Relaxed structures from a DFT study of these cases:
- tetrakis(ethylmethylamido)hafnium adsorbed on a full inhibitor layer of acetylacetone (enol) (bound by Hacac → C5H7O2* + ½ H2; 2.5 per nm²) on bare Ru(0001)
- the reaction [C5H6O2]H* + Hf(NEtMe)4 → [C5H6O2]Hf(NEtMe)3* + HNEtMe (Hf(NEtMe)4 = tetrakis(ethylmethylamido)hafnium) at a full inhibitor layer of acetylacetone (enol) (bound by Hacac → C5H7O2* + ½ H2; 2.5 per nm²) on bare Ru(0001)
- the reaction Hf(NEtMe)4 → C12H31HfN4* + H* (by C-H scission; Hf(NEtMe)4 = tetrakis(ethylmethylamido)hafnium) at a full inhibitor layer of acetylacetone (enol) (bound by Hacac → C5H7O2* + ½ H2; 2.5 per nm²) on bare Ru(0001)
- the reaction Hf(NEtMe)4 → Hf(NEtMe)3* + NEtMe* (Hf(NEtMe)4 = tetrakis(ethylmethylamido)hafnium) at a full inhibitor layer of acetylacetone (enol) (bound by Hacac → C5H7O2* + ½ H2; 2.5 per nm²) on bare Ru(0001)
- tetrakis(ethylmethylamido)hafnium adsorbed on a full inhibitor layer of acetylacetone (enol) (bound by Hacac → C5H7O2* + ½ H2; 2.5 per nm²), less one molecule per cell, on bare Ru(0001)
- the reaction [C5H6O2]H* + Hf(NEtMe)4 → [C5H6O2]Hf(NEtMe)3* + HNEtMe (Hf(NEtMe)4 = tetrakis(ethylmethylamido)hafnium) at a full inhibitor layer of acetylacetone (enol) (bound by Hacac → C5H7O2* + ½ H2; 2.5 per nm²), less one molecule per cell, on bare Ru(0001)
- the reaction Hf(NEtMe)4 → C12H31HfN4* + H* (by C-H scission; Hf(NEtMe)4 = tetrakis(ethylmethylamido)hafnium) at a full inhibitor layer of acetylacetone (enol) (bound by Hacac → C5H7O2* + ½ H2; 2.5 per nm²), less one molecule per cell, on bare Ru(0001)
- the reaction Hf(NEtMe)4 → Hf(NEtMe)3* + NEtMe* (Hf(NEtMe)4 = tetrakis(ethylmethylamido)hafnium) at a full inhibitor layer of acetylacetone (enol) (bound by Hacac → C5H7O2* + ½ H2; 2.5 per nm²), less one molecule per cell, on bare Ru(0001)

They can include metastable forms and reference structures, such as a clean host or a free molecule. Learned potentials proposed many of the starting structures, and made any amorphous part.

A slab (C32H60HfN4O8Ru100), relaxed in r2SCAN+rVV10 with the first 50 atoms held:
205
Lattice="13.485 0 0 -6.7425 11.6784 0 0 0 30" pbc="T T F"
Ru 0 1.557 6
Ru 2.697 1.557 6
Ru 5.394 1.557 6
Ru 8.091 1.557 6
Ru 10.788 1.557 6
Ru -1.349 3.893 6
Ru 1.348 3.893 6
Ru 4.045 3.893 6
Ru 6.742 3.893 6
Ru 9.439 3.893 6
Ru -2.697 6.229 6
Ru 0 6.229 6
Ru 2.697 6.229 6
Ru 5.394 6.229 6
Ru 8.091 6.229 6
Ru -4.046 8.564 6
Ru -1.349 8.564 6
Ru 1.348 8.564 6
Ru 4.045 8.564 6
Ru 6.742 8.564 6
Ru -5.394 10.9 6
Ru -2.697 10.9 6
Ru 0 10.9 6
Ru 2.697 10.9 6
Ru 5.394 10.9 6
Ru 1.348 0.779 8.126
Ru 4.045 0.779 8.126
Ru 6.742 0.779 8.126
Ru 9.439 0.779 8.126
Ru 12.136 0.779 8.126
Ru 0 3.114 8.126
Ru 2.697 3.114 8.126
Ru 5.394 3.114 8.126
Ru 8.091 3.114 8.126
Ru 10.788 3.114 8.126
Ru -1.349 5.45 8.126
Ru 1.348 5.45 8.126
Ru 4.045 5.45 8.126
Ru 6.742 5.45 8.126
Ru 9.439 5.45 8.126
Ru -2.697 7.786 8.126
Ru 0 7.786 8.126
Ru 2.697 7.786 8.126
Ru 5.394 7.786 8.126
Ru 8.091 7.786 8.126
Ru -4.046 10.121 8.126
Ru -1.349 10.121 8.126
Ru 1.348 10.121 8.126
Ru 4.045 10.121 8.126
Ru 6.742 10.121 8.126
Ru -0.002 1.544 10.247
Ru 5.393 1.561 10.245
Ru -1.355 3.897 10.24
Ru 1.35 3.91 10.236
Ru 4.044 3.901 10.248
Ru 6.754 3.904 10.243
Ru -2.711 6.234 10.247
Ru 2.708 6.225 10.246
Ru 5.4 6.226 10.236
Ru 8.088 6.24 10.248
Ru -1.35 8.573 10.241
Ru 1.354 8.575 10.246
Ru -5.396 10.905 10.249
Ru -2.704 10.902 10.242
Ru 0.011 10.909 10.235
Ru 2.713 10.912 10.232
Ru 2.689 1.547 10.251
Ru 10.787 1.549 10.272
Ru 8.103 1.551 10.259
Ru 9.44 3.896 10.257
Ru 0.009 6.22 10.251
Ru -4.055 8.563 10.26
Ru 4.044 8.562 10.275
Ru 6.747 8.563 10.278
Ru 5.382 10.902 10.262
Ru -0.011 7.793 12.248
Ru 1.338 0.827 12.344
Ru 4.041 0.78 12.303
Ru 6.694 0.764 12.28
Ru 0.013 3.1 12.286
Ru 2.728 3.11 12.263
Ru 5.395 3.11 12.271
Ru 8.076 3.117 12.308
Ru 10.808 3.122 12.275
Ru -1.332 5.444 12.262
Ru 6.748 5.432 12.273
Ru 9.482 5.42 12.342
Ru -2.649 7.785 12.281
Ru 2.679 7.816 12.304
Ru 5.383 7.779 12.329
Ru -1.36 10.141 12.253
Ru 1.311 10.102 12.321
Ru 4.061 10.116 12.289
Ru 6.711 10.122 12.283
Ru -4.033 10.151 12.314
Ru 12.155 0.74 12.351
Ru 4.104 5.392 12.448
Ru 1.306 5.48 12.367
Ru 9.477 0.831 12.49
Ru 8.064 7.842 12.458
H 4.102 2.334 13.379
H 0.08 3.049 14.083
C 0.817 2.118 14.165
O 6.745 0.605 14.389
C 4.793 5.801 14.447
C 2.306 6.268 14.434
C -3.773 6.87 14.44
O 2.578 7.579 14.409
O -2.702 7.672 14.391
C 8.211 8.873 14.447
C 1.059 11.465 14.442
O 12.443 0.689 14.49
C 9.307 1.809 14.498
H 7.384 1.983 14.502
O 8.153 2.649 14.486
C 3.434 5.362 14.521
C 9.892 5.461 14.493
C 0.962 5.812 14.529
H -3.359 9.04 14.515
O -4.128 9.71 14.49
C 0.848 10.057 14.468
H 4.255 0.226 14.62
C 9.107 0.393 14.592
H 6.835 5.041 14.638
O 5.051 7.198 14.553
C 8.409 7.471 14.574
H 4.118 7.597 14.601
H 1.684 2.51 14.704
H 11.105 3.064 14.709
H -0.177 9.757 14.703
H 6.745 10.435 14.67
H -2.587 5.16 14.78
H 0.227 6.574 14.788
H 3.24 4.364 14.905
H 1.611 9.417 14.895
C 0.039 1.217 14.976
H 0.794 4.852 15.008
H 9.098 4.883 14.956
H 7.618 6.888 15.025
H 3.142 11.463 15.04
H 5.57 3.933 15.13
C 5.853 4.988 15.132
C 7.077 9.518 15.164
C 10.392 2.478 15.304
H 6.236 8.839 15.257
H 2.936 0.358 15.741
C 4.024 0.442 15.711
H 5.163 11.543 15.763
H 4.367 1.455 15.905
H 10.966 1.746 15.859
H 9.912 3.158 16.011
H 5.981 5.334 16.168
H 7.428 9.809 16.163
C 0.355 0.997 16.357
H 6.691 1.192 16.51
H -1.383 8.011 16.535
H -2.546 10.099 16.461
C -2.102 11.092 16.532
H 2.822 9.148 16.664
O 5.197 11.331 16.745
H 1.222 1.491 16.773
H 2.022 6.869 16.886
H -3.071 7.73 16.946
C 13.04 0.269 17.187
H -1.848 6.473 17.228
C -2.044 7.55 17.288
N -1.048 11.186 17.304
C 6.344 0.81 17.47
C 2.535 9.3 17.715
C 1.537 7.086 17.844
H 2.292 10.372 17.807
H 5.651 1.534 17.909
H 0.576 6.567 17.861
N 1.339 8.517 18.013
H 7.197 0.704 18.142
H 4.564 9.621 18.33
H 4.049 7.944 18.467
Hf -0.356 9.475 18.498
C 13.292 0.077 18.639
H 2.157 6.661 18.642
N -1.809 8.111 18.611
C 3.73 8.978 18.604
H 6.725 10.696 18.852
H 0.671 0.651 18.967
H 12.415 0.377 19.219
H -2.452 5.451 19.178
H -3.709 7.626 19.341
C -2.655 7.568 19.654
H 3.494 9.128 19.66
C -2.316 6.126 20.024
H -2.099 10.815 20.052
H 6.037 1.219 20.392
H -1.278 6.055 20.355
N -0.127 10.195 20.363
H -2.551 8.2 20.541
H -2.963 5.778 20.832
C -1.33 10.87 20.84
H 1.697 9.416 20.998
C 5.613 0.655 21.224
C 0.904 10.063 21.37
H 4.661 1.11 21.5
H 1.353 11.025 21.643
H -1.746 10.324 21.701
H 6.286 0.75 22.077
H 0.501 9.614 22.29

A slab (C32H60HfN4O8Ru100), relaxed in r2SCAN+rVV10 with the first 50 atoms held:
205
Lattice="13.485 0 0 -6.7425 11.6784 0 0 0 30" pbc="T T F"
Ru 0 1.557 6
Ru 2.697 1.557 6
Ru 5.394 1.557 6
Ru 8.091 1.557 6
Ru 10.788 1.557 6
Ru -1.349 3.893 6
Ru 1.348 3.893 6
Ru 4.045 3.893 6
Ru 6.742 3.893 6
Ru 9.439 3.893 6
Ru -2.697 6.229 6
Ru 0 6.229 6
Ru 2.697 6.229 6
Ru 5.394 6.229 6
Ru 8.091 6.229 6
Ru -4.046 8.564 6
Ru -1.349 8.564 6
Ru 1.348 8.564 6
Ru 4.045 8.564 6
Ru 6.742 8.564 6
Ru -5.394 10.9 6
Ru -2.697 10.9 6
Ru 0 10.9 6
Ru 2.697 10.9 6
Ru 5.394 10.9 6
Ru 1.348 0.779 8.126
Ru 4.045 0.779 8.126
Ru 6.742 0.779 8.126
Ru 9.439 0.779 8.126
Ru 12.136 0.779 8.126
Ru 0 3.114 8.126
Ru 2.697 3.114 8.126
Ru 5.394 3.114 8.126
Ru 8.091 3.114 8.126
Ru 10.788 3.114 8.126
Ru -1.349 5.45 8.126
Ru 1.348 5.45 8.126
Ru 4.045 5.45 8.126
Ru 6.742 5.45 8.126
Ru 9.439 5.45 8.126
Ru -2.697 7.786 8.126
Ru 0 7.786 8.126
Ru 2.697 7.786 8.126
Ru 5.394 7.786 8.126
Ru 8.091 7.786 8.126
Ru -4.046 10.121 8.126
Ru -1.349 10.121 8.126
Ru 1.348 10.121 8.126
Ru 4.045 10.121 8.126
Ru 6.742 10.121 8.126
Ru -0.001 1.545 10.248
Ru 5.394 1.56 10.247
Ru -1.355 3.897 10.24
Ru 1.349 3.91 10.235
Ru 4.044 3.901 10.248
Ru 6.755 3.904 10.241
Ru -2.711 6.234 10.248
Ru 2.708 6.225 10.246
Ru 5.4 6.227 10.236
Ru 8.089 6.24 10.248
Ru -1.349 8.573 10.241
Ru 1.354 8.575 10.247
Ru -5.395 10.906 10.249
Ru -2.704 10.902 10.242
Ru 0.011 10.909 10.236
Ru 2.712 10.912 10.233
Ru 2.688 1.548 10.25
Ru 8.101 1.55 10.26
Ru 10.788 1.55 10.271
Ru 9.44 3.897 10.257
Ru 0.009 6.221 10.251
Ru -4.054 8.563 10.261
Ru 4.044 8.562 10.275
Ru 6.748 8.563 10.277
Ru 5.382 10.901 10.261
Ru -0.011 7.794 12.249
Ru 12.154 0.739 12.35
Ru 1.334 0.826 12.343
Ru 4.044 0.778 12.304
Ru 6.696 0.763 12.286
Ru 0.014 3.099 12.288
Ru 2.726 3.112 12.262
Ru 5.397 3.112 12.27
Ru 8.075 3.118 12.309
Ru 10.807 3.122 12.275
Ru -1.331 5.444 12.261
Ru 6.75 5.433 12.272
Ru 9.483 5.42 12.342
Ru -2.647 7.784 12.281
Ru 2.681 7.814 12.303
Ru 5.384 7.778 12.328
Ru -1.36 10.141 12.254
Ru 1.311 10.101 12.324
Ru 4.063 10.115 12.288
Ru 6.712 10.122 12.282
Ru -4.032 10.15 12.313
Ru 4.105 5.392 12.447
Ru 1.308 5.479 12.366
Ru 9.477 0.831 12.482
Ru 8.066 7.843 12.459
H 4.095 2.357 13.361
H 0.043 3.047 14.083
C 0.791 2.123 14.17
O 6.753 0.603 14.401
C 4.801 5.798 14.445
C 2.314 6.264 14.441
C -3.765 6.866 14.44
O 2.585 7.574 14.406
O -2.694 7.666 14.393
C 8.22 8.87 14.444
C 1.072 11.47 14.447
H 4.245 0.275 14.542
O 12.43 0.676 14.489
C 9.315 1.818 14.494
H 7.391 1.983 14.51
O 8.158 2.652 14.487
C 3.442 5.358 14.523
C 9.897 5.458 14.494
C 0.972 5.805 14.535
H -3.348 9.041 14.517
O -4.12 9.709 14.49
C 0.88 10.06 14.48
C 9.118 0.403 14.584
H 6.844 5.042 14.635
O 5.058 7.196 14.552
C 8.417 7.468 14.572
H 4.126 7.594 14.603
H 1.651 2.526 14.713
H 11.121 3.063 14.706
H -0.132 9.743 14.743
H 6.778 10.447 14.693
H -2.583 5.154 14.781
H 0.23 6.562 14.788
H 3.25 4.361 14.905
H 1.667 9.444 14.899
C 0.021 1.211 14.976
H 0.806 4.841 15.008
H 9.102 4.881 14.956
H 7.625 6.886 15.025
H 3.16 11.475 15.023
H 5.581 3.93 15.121
C 5.862 4.985 15.128
H 6.237 8.845 15.236
C 7.088 9.513 15.167
C 10.402 2.484 15.3
H 2.788 0.542 15.451
C 3.868 0.601 15.572
H 4.217 1.623 15.703
H 5.148 11.51 15.781
H 10.969 1.75 15.859
H 9.924 3.169 16.002
H 5.987 5.328 16.165
H 7.434 9.772 16.178
C 0.346 0.977 16.353
H 6.583 1.249 16.517
H 1.758 7.813 16.612
H -1.629 8.37 16.644
H -2.914 10.371 16.582
C -2.408 11.335 16.565
H 1.214 1.47 16.768
O 5.204 11.287 16.756
H -3.347 8.068 16.894
H 2.376 10.172 17.075
C 13.055 0.225 17.183
H -2.144 6.818 17.267
C -2.351 7.892 17.324
N -1.403 11.468 17.397
C 6.058 1.062 17.454
H 0.391 7.115 17.495
H 5.369 1.892 17.639
C 1.286 7.731 17.598
N 0.937 9.04 18.119
C 2.043 9.993 18.107
H 6.776 1.033 18.275
H 1.976 7.197 18.263
H 3.754 8.726 18.512
H 1.667 10.964 18.474
C 13.343 0.006 18.624
N -2.246 8.438 18.67
Hf -0.806 9.828 18.699
H 6.654 10.612 18.833
H 0.797 0.476 18.911
H -3.233 5.82 19.003
C 3.237 9.576 18.958
H 3.954 10.394 19.021
H 12.538 0.413 19.243
H -4.238 8.09 19.213
C -3.223 7.912 19.603
C -3.05 6.424 19.892
H 2.921 9.296 19.966
H 4.89 1.504 20.177
H -2.035 6.223 20.24
H -2.718 10.829 20.238
H -3.138 8.472 20.539
N -0.651 10.706 20.507
H 9.732 6.101 20.663
C -1.959 11.167 20.963
C 4.656 1.001 21.117
H 1.344 10.495 21.075
H 3.638 1.269 21.407
C 0.424 10.951 21.441
H 7.362 0.343 21.588
H 5.329 1.383 21.885
H -2.221 10.676 21.914
H 0.202 10.518 22.426

A slab (C32H60HfN4O8Ru100), relaxed in r2SCAN+rVV10 with the first 50 atoms held:
205
Lattice="13.485 0 0 -6.7425 11.6784 0 0 0 30" pbc="T T F"
Ru 0 1.557 6
Ru 2.697 1.557 6
Ru 5.394 1.557 6
Ru 8.091 1.557 6
Ru 10.788 1.557 6
Ru -1.349 3.893 6
Ru 1.348 3.893 6
Ru 4.045 3.893 6
Ru 6.742 3.893 6
Ru 9.439 3.893 6
Ru -2.697 6.229 6
Ru 0 6.229 6
Ru 2.697 6.229 6
Ru 5.394 6.229 6
Ru 8.091 6.229 6
Ru -4.046 8.564 6
Ru -1.349 8.564 6
Ru 1.348 8.564 6
Ru 4.045 8.564 6
Ru 6.742 8.564 6
Ru -5.394 10.9 6
Ru -2.697 10.9 6
Ru 0 10.9 6
Ru 2.697 10.9 6
Ru 5.394 10.9 6
Ru 1.348 0.779 8.126
Ru 4.045 0.779 8.126
Ru 6.742 0.779 8.126
Ru 9.439 0.779 8.126
Ru 12.136 0.779 8.126
Ru 0 3.114 8.126
Ru 2.697 3.114 8.126
Ru 5.394 3.114 8.126
Ru 8.091 3.114 8.126
Ru 10.788 3.114 8.126
Ru -1.349 5.45 8.126
Ru 1.348 5.45 8.126
Ru 4.045 5.45 8.126
Ru 6.742 5.45 8.126
Ru 9.439 5.45 8.126
Ru -2.697 7.786 8.126
Ru 0 7.786 8.126
Ru 2.697 7.786 8.126
Ru 5.394 7.786 8.126
Ru 8.091 7.786 8.126
Ru -4.046 10.121 8.126
Ru -1.349 10.121 8.126
Ru 1.348 10.121 8.126
Ru 4.045 10.121 8.126
Ru 6.742 10.121 8.126
Ru 2.681 1.555 10.244
Ru 5.404 1.551 10.245
Ru 10.791 1.56 10.222
Ru -1.34 3.892 10.224
Ru 9.448 3.89 10.244
Ru -2.702 6.223 10.242
Ru 2.707 6.206 10.25
Ru 5.401 6.217 10.241
Ru -4.051 8.561 10.243
Ru -2.688 10.882 10.249
Ru -0.005 10.893 10.24
Ru 2.688 10.884 10.237
Ru -0.006 1.561 10.256
Ru 8.075 1.557 10.254
Ru 1.362 3.892 10.251
Ru 4.037 3.888 10.251
Ru 6.75 3.888 10.269
Ru 0.017 6.218 10.259
Ru 8.091 6.236 10.261
Ru 4.046 8.532 10.259
Ru -1.347 8.58 10.253
Ru 1.342 8.57 10.252
Ru 6.737 8.567 10.274
Ru -5.408 10.9 10.257
Ru 5.404 10.897 10.259
Ru 9.402 0.744 12.312
Ru 1.296 0.786 12.322
Ru 4.039 0.794 12.268
Ru 6.734 0.805 12.285
Ru 12.122 0.791 12.313
Ru 2.73 3.035 12.338
Ru -0.009 3.11 12.272
Ru 5.452 3.089 12.269
Ru 10.803 3.119 12.341
Ru -1.34 5.423 12.262
Ru 6.752 5.417 12.28
Ru 9.464 5.447 12.324
Ru 5.381 7.746 12.311
Ru -2.671 7.785 12.268
Ru -0.016 7.767 12.265
Ru 2.658 7.76 12.294
Ru -4.028 10.134 12.276
Ru 1.405 10.122 12.339
Ru 4.038 10.066 12.3
Ru 6.717 10.126 12.308
Ru 8.121 3.095 12.353
Ru 1.303 5.435 12.371
Ru 8.055 7.81 12.39
Ru -1.29 10.123 12.406
Ru 4.103 5.37 12.459
H 3.845 0.856 14.101
C 10.538 1.152 14.092
C 2.837 10.457 14.123
H 11.615 0.796 14.232
C 3.467 1.949 14.174
H 3.911 10.039 14.209
O -2.869 7.824 14.347
C 10.369 2.604 14.374
C 4.857 5.873 14.437
C -3.963 7.067 14.414
O 2.533 7.527 14.414
C 8.141 9.133 14.423
O -4.172 9.89 14.448
N -0.927 10.055 14.36
H 6.581 10.689 14.42
C 9.528 0.192 14.478
O 1.332 0.977 14.474
O 8.945 2.931 14.536
C 3.528 5.37 14.543
C 9.705 5.66 14.463
C 2.346 6.203 14.467
O 5.038 7.286 14.52
H -0.576 8.016 14.473
H -3.419 9.173 14.501
H 5.911 0.46 14.649
H 6.938 5.203 14.586
C 1.055 5.618 14.573
H 4.079 7.625 14.573
C 8.251 7.723 14.555
H 4.237 2.486 14.733
H -2.76 5.407 14.729
H 2.251 9.805 14.774
C 2.24 1.791 14.915
H 3.39 4.377 14.945
H 0.243 6.265 14.884
H 8.527 2.145 14.954
H 1.015 4.613 14.981
H 8.954 5.062 14.962
H 7.422 7.193 14.998
C 6.972 9.846 15.027
C 5.975 5.136 15.115
C -0.44 8.908 15.107
H 5.743 4.072 15.18
H 6.165 9.144 15.22
C -1.057 11.217 15.202
H -1.228 3.054 15.274
H 0.642 8.995 15.289
O 8.652 0.557 15.475
C 11.202 3.054 15.559
H -2.073 11.312 15.618
H 0.327 0.932 15.738
H 10.939 4.048 15.908
H 7.304 10.309 15.964
H 6.128 5.538 16.127
H -0.375 11.166 16.056
C 2.043 2.43 16.18
H 11.083 2.355 16.396
H -2.198 8.666 16.384
H 2.789 3.125 16.539
C -1.113 8.662 16.46
H 5.968 1.849 16.567
H 3.558 8.821 16.592
O 0.078 1.218 16.668
H 3.995 10.53 16.714
H -0.802 7.685 16.838
C 0.995 2.125 17
H -0.81 9.41 17.196
C 3.618 9.669 17.288
Hf 8.523 0.183 17.439
H 4.739 1.134 17.599
C 5.711 1.653 17.615
H 8.843 3.079 17.777
H 4.814 3.61 17.82
H 1.628 7.997 17.891
N 2.32 9.971 17.878
H 4.384 9.448 18.042
N 6.732 0.784 18.171
C 0.784 2.753 18.328
C 5.55 2.989 18.338
H -0.16 3.307 18.325
H 6.495 3.534 18.363
N 9.838 1.35 18.453
H 10.437 3.377 18.45
C 9.531 2.765 18.569
H 1.595 3.436 18.573
C 1.732 8.848 18.584
H 0.718 9.124 18.884
H 11.832 1.581 19.033
H 4.519 11.604 18.973
H 0.705 1.988 19.104
C 10.971 0.939 19.263
H 5.206 2.856 19.365
C 6.469 0.324 19.522
H 9.067 3.03 19.529
H 3.501 8.017 19.552
H -1.209 11.425 19.582
C 2.516 8.405 19.816
H 0.533 11.338 19.861
H 6.413 1.14 20.253
H 1.98 7.61 20.339
H 2.653 9.241 20.507
C 10.701 0.97 20.765
H 9.855 0.323 21.013
H 10.467 1.979 21.11
H 11.574 0.622 21.323

A slab (C32H60HfN4O8Ru100), relaxed in r2SCAN+rVV10 with the first 50 atoms held:
205
Lattice="13.485 0 0 -6.7425 11.6784 0 0 0 30" pbc="T T F"
Ru 0 1.557 6
Ru 2.697 1.557 6
Ru 5.394 1.557 6
Ru 8.091 1.557 6
Ru 10.788 1.557 6
Ru -1.349 3.893 6
Ru 1.348 3.893 6
Ru 4.045 3.893 6
Ru 6.742 3.893 6
Ru 9.439 3.893 6
Ru -2.697 6.229 6
Ru 0 6.229 6
Ru 2.697 6.229 6
Ru 5.394 6.229 6
Ru 8.091 6.229 6
Ru -4.046 8.564 6
Ru -1.349 8.564 6
Ru 1.348 8.564 6
Ru 4.045 8.564 6
Ru 6.742 8.564 6
Ru -5.394 10.9 6
Ru -2.697 10.9 6
Ru 0 10.9 6
Ru 2.697 10.9 6
Ru 5.394 10.9 6
Ru 1.348 0.779 8.126
Ru 4.045 0.779 8.126
Ru 6.742 0.779 8.126
Ru 9.439 0.779 8.126
Ru 12.136 0.779 8.126
Ru 0 3.114 8.126
Ru 2.697 3.114 8.126
Ru 5.394 3.114 8.126
Ru 8.091 3.114 8.126
Ru 10.788 3.114 8.126
Ru -1.349 5.45 8.126
Ru 1.348 5.45 8.126
Ru 4.045 5.45 8.126
Ru 6.742 5.45 8.126
Ru 9.439 5.45 8.126
Ru -2.697 7.786 8.126
Ru 0 7.786 8.126
Ru 2.697 7.786 8.126
Ru 5.394 7.786 8.126
Ru 8.091 7.786 8.126
Ru -4.046 10.121 8.126
Ru -1.349 10.121 8.126
Ru 1.348 10.121 8.126
Ru 4.045 10.121 8.126
Ru 6.742 10.121 8.126
Ru 0.013 1.564 10.248
Ru 2.687 1.558 10.24
Ru 5.402 1.561 10.239
Ru 10.784 1.564 10.233
Ru -1.361 3.885 10.248
Ru 4.032 3.896 10.247
Ru 6.743 3.897 10.243
Ru 9.444 3.891 10.239
Ru -2.701 6.222 10.246
Ru 5.401 6.223 10.241
Ru -4.052 8.557 10.248
Ru -1.355 8.572 10.241
Ru 1.353 8.573 10.248
Ru -2.698 10.888 10.239
Ru 0.002 10.892 10.232
Ru 5.396 10.884 10.249
Ru 8.105 1.558 10.254
Ru 1.362 3.897 10.252
Ru 0.015 6.213 10.259
Ru 2.706 6.214 10.253
Ru 8.094 6.242 10.263
Ru 4.04 8.552 10.256
Ru 6.744 8.565 10.277
Ru -5.404 10.905 10.255
Ru 2.7 10.904 10.254
Ru -0.013 7.764 12.248
Ru 1.333 0.782 12.327
Ru 4.055 0.8 12.263
Ru 6.764 0.819 12.278
Ru 12.155 0.759 12.278
Ru 2.736 3.04 12.338
Ru 0.013 3.113 12.27
Ru 5.456 3.109 12.257
Ru 8.083 3.106 12.275
Ru -1.337 5.43 12.269
Ru 6.764 5.411 12.283
Ru 9.468 5.417 12.344
Ru -2.661 7.78 12.275
Ru 2.666 7.786 12.298
Ru 5.379 7.768 12.31
Ru -4.016 10.127 12.279
Ru -1.296 10.126 12.307
Ru 1.264 10.149 12.349
Ru 3.991 10.106 12.311
Ru 6.719 10.124 12.297
Ru 9.473 0.777 12.378
Ru 10.794 3.108 12.4
Ru 1.313 5.436 12.366
Ru 4.095 5.389 12.441
Ru 8.076 7.816 12.402
H 12.025 0.698 14.109
H 3.991 0.872 14.096
C 10.942 1.131 14.125
N -0.118 10.177 14.057
C 3.557 1.956 14.156
H 6.764 0.648 14.298
C 4.886 5.93 14.412
C -3.87 7.014 14.429
O 2.563 7.531 14.394
O -2.764 7.754 14.371
H -0.349 8.119 14.385
C 8.236 9.087 14.434
O -4.078 9.849 14.446
C 3.667 10.37 14.406
O 1.447 0.934 14.475
C 10.935 2.57 14.477
H 6.98 5.283 14.469
C 3.575 5.393 14.542
C 9.728 5.598 14.491
C 2.384 6.208 14.457
O 5.052 7.338 14.491
H -3.335 9.137 14.502
H 6.705 10.648 14.458
C 10.073 0.113 14.641
C 1.099 5.612 14.567
H 4.091 7.674 14.566
C 8.347 7.683 14.56
H 4.316 2.517 14.708
H 9.018 2.856 14.672
H -0.428 2.671 14.773
H -2.773 5.264 14.796
H 2.875 9.748 14.82
C -0.267 11.395 14.845
C 2.346 1.755 14.92
H 0.284 6.25 14.891
H 4.61 10.109 14.894
H 3.461 4.402 14.958
H 1.081 4.61 14.983
H 8.929 5.086 15.012
C 6.036 5.205 15.038
H 7.521 7.16 15.016
C -0.048 9.015 14.964
C 7.076 9.79 15.05
H 5.817 4.142 15.116
C -1.343 3.052 15.243
H 6.268 9.084 15.214
H -1.299 11.523 15.182
O 9.762 2.9 15.313
H -1.277 4.14 15.266
H 0.991 8.851 15.262
O 9.159 0.389 15.544
H 0.403 11.398 15.704
H 0.552 0.724 15.833
H 6.235 5.612 16.038
H -1.932 9.412 16.015
H 7.396 10.214 16.008
C 2.177 2.343 16.212
H 6.765 2.371 16.167
C -0.915 9.081 16.218
H -1.36 2.684 16.28
H 2.9 3.068 16.556
H -0.975 8.083 16.657
O 0.357 0.957 16.784
H 5.528 1.328 16.843
H 10.662 4.669 16.807
H -0.477 9.751 16.961
C 1.218 1.925 17.09
C 6.333 2.028 17.127
Hf 9.261 1.63 17.196
H 4.909 3.664 17.244
H 2.858 10.381 17.186
H 4.582 10.228 17.498
C 5.713 3.226 17.842
N 7.361 1.325 17.874
C 10.448 4.615 17.87
C 3.626 10.559 17.941
H 6.461 3.999 18.021
H 9.828 5.489 18.116
N 10.436 0.316 18.213
N 9.809 3.363 18.191
H -2.086 4.739 18.419
C 1.046 2.486 18.451
H 0.075 2.986 18.518
H 1.831 3.203 18.683
H 5.285 2.93 18.801
H -0.728 11.657 18.787
H 12.422 0.116 18.883
H 3.241 8.647 18.862
C 6.86 0.638 19.041
C 11.491 0.629 19.16
H 1.043 1.687 19.196
H 11.688 1.699 19.163
C 3.332 9.694 19.163
H 7.65 0.02 19.472
C 9.576 3.231 19.627
H 2.395 9.993 19.638
H 6.513 1.32 19.832
H 9.245 2.205 19.844
H 7.572 4.037 19.792
H 4.125 9.755 19.91
H 8.841 5.237 20.068
H 11.239 0.332 20.187
H 10.533 3.349 20.165
C 8.558 4.195 20.228
H 8.483 4.036 21.306
